Relaxed surfaces of BNH3O4P (P3)

Miller indices refer to the conventional cell with roughly a = 4.4 Å, c = 5.3 Å. A slab's termination, or an adsorbate's site, needn't be the most stable one. Unless it was free, the lattice is the bulk crystal's, which may come from another functional.

A (10-12) slab (5 B, 15 H, 5 N, 20 O and 5 P atoms), relaxed in r2SCAN+D4 with the first 20 atoms held:
50
Lattice="4.5062 0 0 0 9.4143 0 0 0 25.6547" pbc="T T F"
O 0 2.562 11.184
H 0.07 0.757 11.454
O 1.71 5.852 11.461
N 0 9.166 11.67
H 3.645 9.035 12.221
O 3.626 4.661 12.265
H 0.792 8.934 12.288
P 0 3.401 12.428
B 2.253 5.049 12.545
O 1.423 3.88 12.791
O 2.253 8.741 13.366
O 3.963 2.617 13.643
H 2.323 6.936 13.636
N 2.253 5.93 13.852
O 1.373 1.425 14.447
H 1.392 5.799 14.403
H 3.045 5.699 14.471
P 2.253 0.166 14.61
B 0 1.814 14.727
O 3.677 0.645 14.973
O 4.406 9.323 6.713
P 0.011 0.484 8.029
O 3.697 1.861 8.255
O 1.484 1 8.377
B 2.39 1.963 8.591
H 2.129 4.187 9.044
O 2.248 5.738 9.007
O 4.048 9.089 9.258
N 2.081 3.175 9.432
H 1.187 3.071 9.936
H 2.826 3.178 10.143
O 1.415 7.897 10.112
P 2.272 6.607 10.201
B 0.032 8.253 10.333
O 3.692 7.107 10.595
O 1.685 8.942 15.922
N 0.089 2.614 16.106
H 4.222 3.624 16.113
O 3.889 5.053 16.114
O 3.49 7.498 16.255
H 1.068 2.708 16.355
O 1.282 6.605 16.351
B 2.125 7.748 16.606
H 4.15 2.08 16.843
P 4.329 6.292 16.839
N 2.046 7.987 18.215
O 4.259 6.352 18.343
H 2.128 8.955 18.494
H 2.842 7.433 18.592
H 1.171 7.567 18.573

A (10-11) slab (4 B, 12 H, 4 N, 16 O and 4 P atoms), relaxed in r2SCAN+D4 with the first 18 atoms held:
40
Lattice="4.5062 0 0 2.2531 6.5528 0 0 0 25.3456" pbc="T T F"
O 1.373 1.016 10.275
B 4.506 1.476 10.41
H 4.576 3.618 10.81
P 4.506 6.436 10.848
O 3.677 0.456 11.031
N 4.506 2.742 11.349
H 3.645 2.802 11.912
H 5.298 2.73 12.009
O 3.963 6.101 12.256
O 2.253 2.906 13.09
O 5.879 5.245 13.41
B 4.506 5.704 13.545
H 2.323 1.294 13.945
P 2.253 4.111 13.983
O 3.677 4.684 14.166
N 2.253 0.418 14.484
H 1.392 0.478 15.047
H 3.045 0.406 15.144
O 4.423 0.821 6.852
O 3.63 3.285 7.142
H 2.236 5.741 7.62
P 4.484 2.037 7.665
O 1.431 2.647 7.662
B 2.396 3.582 7.669
N 2.234 4.937 8.291
H 5.872 5.046 8.876
H 3.071 5.114 8.918
O 3.985 1.924 9.105
O 4.499 5.276 9.86
O 1.722 3.751 15.361
O 4.456 0.666 15.941
O 3.621 2.975 16.681
B 2.221 3.272 16.706
P 4.449 1.661 17.109
O 1.414 2.229 17.201
H 2.29 5.479 17.21
N 1.98 4.59 17.623
H 5.489 4.715 17.783
O 4.018 1.082 18.394
H 2.407 4.503 18.542

A (01-11) slab (8 B, 24 H, 8 N, 32 O and 8 P atoms), relaxed in r2SCAN+D4 with the first 32 atoms held:
80
Lattice="6.9294 0 0 2.9305 8.5228 0 0 0 26.1799" pbc="T T F"
P 3.949 1.025 11.206
P 5.414 5.286 11.206
N 1.921 4.105 11.751
N 3.387 8.366 11.751
H 1.262 0.477 11.857
O 5.307 1.133 11.936
H 2.727 4.738 11.857
O 6.772 5.394 11.936
H 2.258 3.152 11.954
H 3.723 7.413 11.954
O 2.809 1.417 12.1
O 4.275 5.678 12.1
B 6.188 0.255 12.689
B 7.653 4.516 12.689
O 6.958 3.303 13.09
O 8.424 7.565 13.09
O 6.739 0.943 13.846
O 8.205 5.204 13.846
H 3.118 1.237 13.891
H 4.583 5.498 13.891
P 6.879 2.4 14.341
P 8.345 6.661 14.341
N 3.387 1.218 14.886
N 4.852 5.48 14.886
H 4.193 1.852 14.992
H 5.658 6.113 14.992
H 3.723 0.265 15.089
O 1.308 2.507 15.07
H 5.189 4.527 15.089
O 2.773 6.769 15.07
O 5.74 2.792 15.234
O 7.205 7.053 15.234
O 0.816 0.793 7.019
O 2.612 3.325 7.09
H 4.671 3.395 7.492
H 7.111 7.276 7.63
H 5.693 2.259 8.112
N 5.304 3.189 8.277
H 6.117 3.826 8.297
P 2.056 3.495 8.438
P 1.091 0.667 8.458
N 7.37 7.119 8.6
H 7.668 6.12 8.673
O 7.863 4.442 8.795
H 8.194 7.714 8.786
O 5.265 8.282 8.783
O 1.549 2.086 9.109
O 6.833 0.209 9.295
O 3.238 3.948 9.44
B 6.134 7.466 9.541
B 4.454 3.235 9.616
O 4.167 1.84 9.94
O 5.49 6.198 9.969
O 5.267 3.833 10.709
H 3.111 8.443 10.691
H 1.629 4.144 10.767
O 6.682 8.083 10.774
B 2.194 1.617 15.796
B 3.627 5.878 15.767
O 3.008 4.592 16.129
O 1.576 0.356 16.241
H 6.082 2.907 16.745
H 7.681 6.967 16.793
O 2.738 2.301 17.015
O 4.012 6.555 17.009
P 2.779 3.788 17.408
P 4.185 8.024 17.472
N 6.239 3.078 17.808
N 7.759 6.848 17.858
H 7.239 3.354 17.956
H 8.255 5.954 18.032
O 1.616 4.235 18.217
B 5.367 4.221 18.24
H 8.337 7.631 18.198
O 0.168 0.027 18.324
H 6.064 2.176 18.253
B 6.324 6.697 18.282
O 5.568 7.835 18.297
O 4.039 3.967 18.352
O 5.916 5.425 18.5

A (11-20) slab (5 B, 15 H, 5 N, 20 O and 5 P atoms), relaxed in r2SCAN+D4 with the first 20 atoms held:
50
Lattice="5.264 0 0 0 7.805 0 0 0 24.9559" pbc="T T F"
H 2.39 5.741 10.745
H 2.39 1.718 11.345
O 5.245 5.369 11.326
O 5.245 2.407 11.377
O 5.245 0.029 11.663
B 0.431 1.301 12.206
N 2.007 1.301 12.206
O 3.176 6.504 12.206
P 4.676 6.504 12.206
H 2.39 0.346 12.276
H 2.39 1.839 12.998
O 5.245 1.466 13.579
H 2.39 5.62 13.598
O 5.245 6.31 13.63
O 5.245 3.932 13.916
O 3.176 2.602 14.459
P 4.676 2.602 14.459
H 2.39 4.249 14.529
B 0.431 5.203 14.459
N 2.007 5.203 14.459
H 2.023 1.691 6.566
O 4.778 5.389 6.791
O 0.123 0.034 7.213
N 1.735 1.763 7.529
P 4.631 6.525 7.683
O 3.116 6.986 7.846
H 2.915 0.139 7.889
B 0.55 1.13 7.936
H 2.062 2.597 7.99
O 5.08 1.478 9.053
H 2.325 5.809 9.095
O 5.122 6.322 9.157
O 0.042 3.923 9.405
H 2.389 4.34 9.886
B 0.406 5.238 9.937
N 1.986 5.291 9.91
O 3.153 2.734 10.016
P 4.639 2.663 9.984
H 2.384 5.727 15.25
O 5.223 5.385 15.825
O 0.041 2.388 15.879
O 4.985 0.047 16.169
B 0.165 1.263 16.683
P 4.859 6.441 16.881
O 3.285 6.206 16.982
H 2.836 6.464 17.796
N 0.717 1.407 17.95
O 0.328 6.36 18.152
H 1.011 2.3 18.301
H 0.803 0.621 18.572
